Relaxed structures from a DFT study of As on C's site next to O on C's site in C (Fd-3m)

They can include metastable forms, forms that only their symmetry keeps from distorting, and reference structures, such as a clean host or a free molecule. Many lattices were held, and may come from another functional. Learned potentials proposed many of the starting structures, and made any amorphous part.

A supercell with the defect (1 As, 214 C and 1 O atoms, charge +1), relaxed in r2SCAN:
216
Lattice="0 0 10.6793 0 -10.6793 0 10.6793 0 0" pbc="T T T"
C 3.999 -10.232 0.446
C 0.44 -10.008 0.439
C 2.257 -8.409 0.446
C 4.014 -6.666 0.448
C 2.234 -4.898 0.447
C 5.77 -4.9 0.448
C 0.449 -3.159 0.448
C 3.998 -3.111 0.443
C 2.2 -1.327 0.42
C 5.778 -1.337 0.449
C 7.53 -10.223 0.487
C 5.776 -8.453 0.454
C 9.318 -8.36 0.519
C 0.453 -6.656 0.452
C 7.55 -6.656 0.459
C 9.339 -4.907 0.451
C 7.523 -3.166 0.451
C 9.277 -1.55 0.493
C 3.114 -9.333 1.332
C 4.893 -7.562 1.342
C 1.345 -7.539 1.345
C 3.121 -5.781 1.339
C 6.661 -5.78 1.344
C 10.234 -5.779 1.347
C 1.34 -4.019 1.34
C 4.887 -4.001 1.337
C 8.44 -4.029 1.347
C 3.099 -2.217 1.328
C 6.664 -2.235 1.336
C 1.274 -0.41 1.273
C 4.886 -0.444 1.338
C 8.475 -0.448 1.321
C 6.65 -9.344 1.368
C 10.238 -9.255 1.371
C 8.44 -7.51 1.378
C 10.221 -2.298 1.372
C 2.203 -10.222 2.203
C 5.771 -10.234 2.239
C 9.36 -10.221 2.218
C 4.004 -8.453 2.229
C 7.557 -8.444 2.244
C 2.232 -6.663 2.231
C 5.78 -6.674 2.232
C 0.448 -4.898 2.234
C 4.004 -4.89 2.227
C 7.554 -4.901 2.237
C 2.22 -3.111 2.22
C 5.776 -3.115 2.229
C 0.421 -1.327 2.199
C 3.993 -1.332 2.219
C 7.569 -1.348 2.222
C 0.447 -8.409 2.256
C 9.34 -6.649 2.254
C 9.336 -3.155 2.253
C 1.332 -9.333 3.114
C 4.889 -9.345 3.123
C 8.454 -9.342 3.116
C 3.117 -7.561 3.117
C 6.669 -7.562 3.128
C 10.236 -7.541 3.137
C 1.339 -5.781 3.121
C 4.893 -5.783 3.118
C 8.45 -5.777 3.133
C 3.114 -4 3.113
C 6.668 -4.005 3.119
C 10.232 -4.019 3.13
C 1.329 -2.216 3.098
C 4.887 -2.223 3.113
C 8.453 -2.234 3.121
C 3.101 -0.44 3.101
C 6.675 -0.446 3.115
C 10.232 -0.44 3.106
C 0.447 -10.232 3.999
C 4 -10.233 3.999
C 7.567 -10.236 4.005
C 2.23 -8.453 4.004
C 5.784 -8.455 4.012
C 9.347 -8.452 4.009
C 0.448 -6.666 4.014
C 4.007 -6.674 4.006
C 7.562 -6.676 4.015
C 2.228 -4.89 4.003
C 5.783 -4.895 4.008
C 9.343 -4.898 4.015
C 0.444 -3.111 3.998
C 4.003 -3.113 4.002
C 7.559 -3.118 4.008
C 2.22 -1.332 3.992
C 5.783 -1.338 4.003
C 9.344 -1.334 4.001
C 3.123 -9.345 4.889
C 6.677 -9.348 4.899
C 10.238 -9.345 4.893
C 1.342 -7.562 4.892
C 4.898 -7.565 4.898
C 8.456 -7.568 4.899
C 3.118 -5.783 4.893
C 6.674 -5.787 4.899
C 10.237 -5.784 4.894
C 1.337 -4.001 4.886
C 4.894 -4.005 4.894
C 8.453 -4.009 4.894
C 3.113 -2.223 4.887
C 6.672 -2.228 4.894
C 10.235 -2.225 4.888
C 1.338 -0.444 4.886
C 4.892 -0.446 4.892
C 8.455 -0.447 4.894
C 2.24 -10.234 5.771
C 5.785 -10.238 5.785
C 9.35 -10.238 5.784
C 0.455 -8.453 5.776
C 4.013 -8.455 5.783
C 7.57 -8.46 5.791
C 2.233 -6.674 5.78
C 5.788 -6.678 5.787
C 9.349 -6.671 5.776
C 0.449 -4.9 5.769
C 4.008 -4.896 5.782
C 7.563 -4.899 5.785
C 2.229 -3.115 5.775
C 5.784 -3.117 5.783
C 9.345 -3.126 5.772
C 0.45 -1.337 5.777
C 4.003 -1.338 5.782
C 7.565 -1.341 5.782
C 10.236 -4.029 6.649
C 8.468 -9.351 6.682
C 1.369 -9.344 6.65
C 4.899 -9.348 6.677
C 3.128 -7.562 6.669
C 6.679 -7.571 6.679
C 10.244 -7.544 6.655
C 1.344 -5.779 6.66
C 4.899 -5.787 6.673
C 8.454 -5.792 6.67
C 3.12 -4.005 6.668
C 6.672 -4.011 6.672
C 1.336 -2.235 6.664
C 4.894 -2.227 6.671
C 8.456 -2.246 6.659
C 6.675 -0.451 6.674
C 3.115 -0.446 6.675
C 10.24 -0.448 6.668
C 0.487 -10.224 7.53
C 9.362 -8.425 7.544
C 0.459 -6.656 7.549
C 0.452 -3.166 7.523
C 9.352 -1.377 7.544
C 4.006 -10.236 7.566
C 7.574 -10.248 7.573
C 5.792 -8.46 7.569
C 2.244 -8.444 7.556
C 4.015 -6.675 7.562
C 7.565 -6.679 7.565
C 2.238 -4.901 7.553
C 5.785 -4.899 7.563
C 9.343 -4.909 7.552
C 4.008 -3.118 7.559
C 7.561 -3.129 7.56
C 2.222 -1.348 7.569
C 5.783 -1.341 7.565
C 10.389 -9.207 8.346
C 1.379 -7.51 8.44
C 3.134 -5.777 8.45
C 10.239 -5.784 8.446
C 1.347 -4.029 8.44
C 8.444 -4.034 8.444
C 10.242 -2.324 8.393
C 8.429 -0.538 8.428
C 6.682 -9.351 8.468
C 3.116 -9.342 8.454
C 4.899 -7.568 8.456
C 8.461 -7.558 8.461
C 6.67 -5.792 8.454
C 4.894 -4.009 8.452
C 3.121 -2.234 8.453
C 6.66 -2.246 8.456
C 1.321 -0.448 8.475
C 4.894 -0.447 8.455
C 5.785 -10.238 9.349
C 4.01 -8.452 9.347
C 0.519 -8.359 9.317
C 5.777 -6.671 9.348
C 9.345 -6.661 9.345
C 2.254 -6.649 9.339
C 0.452 -4.907 9.338
C 4.016 -4.897 9.342
C 7.553 -4.909 9.343
C 2.253 -3.154 9.336
C 9.331 -3.175 9.33
C 5.773 -3.126 9.344
C 0.493 -1.548 9.277
C 4.002 -1.334 9.343
C 2.219 -10.221 9.359
C 7.545 -8.425 9.362
C 7.544 -1.377 9.351
As 9.57 -10.212 9.57
C 1.371 -9.254 10.238
C 4.893 -9.345 10.238
C 3.137 -7.541 10.236
C 6.655 -7.544 10.244
C 10.238 -7.524 10.237
C 1.347 -5.779 10.234
C 4.894 -5.783 10.237
C 8.446 -5.784 10.238
C 3.13 -4.019 10.232
C 6.65 -4.03 10.236
C 10.232 -4.036 10.232
C 1.373 -2.298 10.221
C 8.393 -2.324 10.242
C 4.888 -2.225 10.234
O 10.191 -1.069 10.191
C 3.106 -0.44 10.232
C 6.669 -0.448 10.24
C 8.346 -9.207 10.389
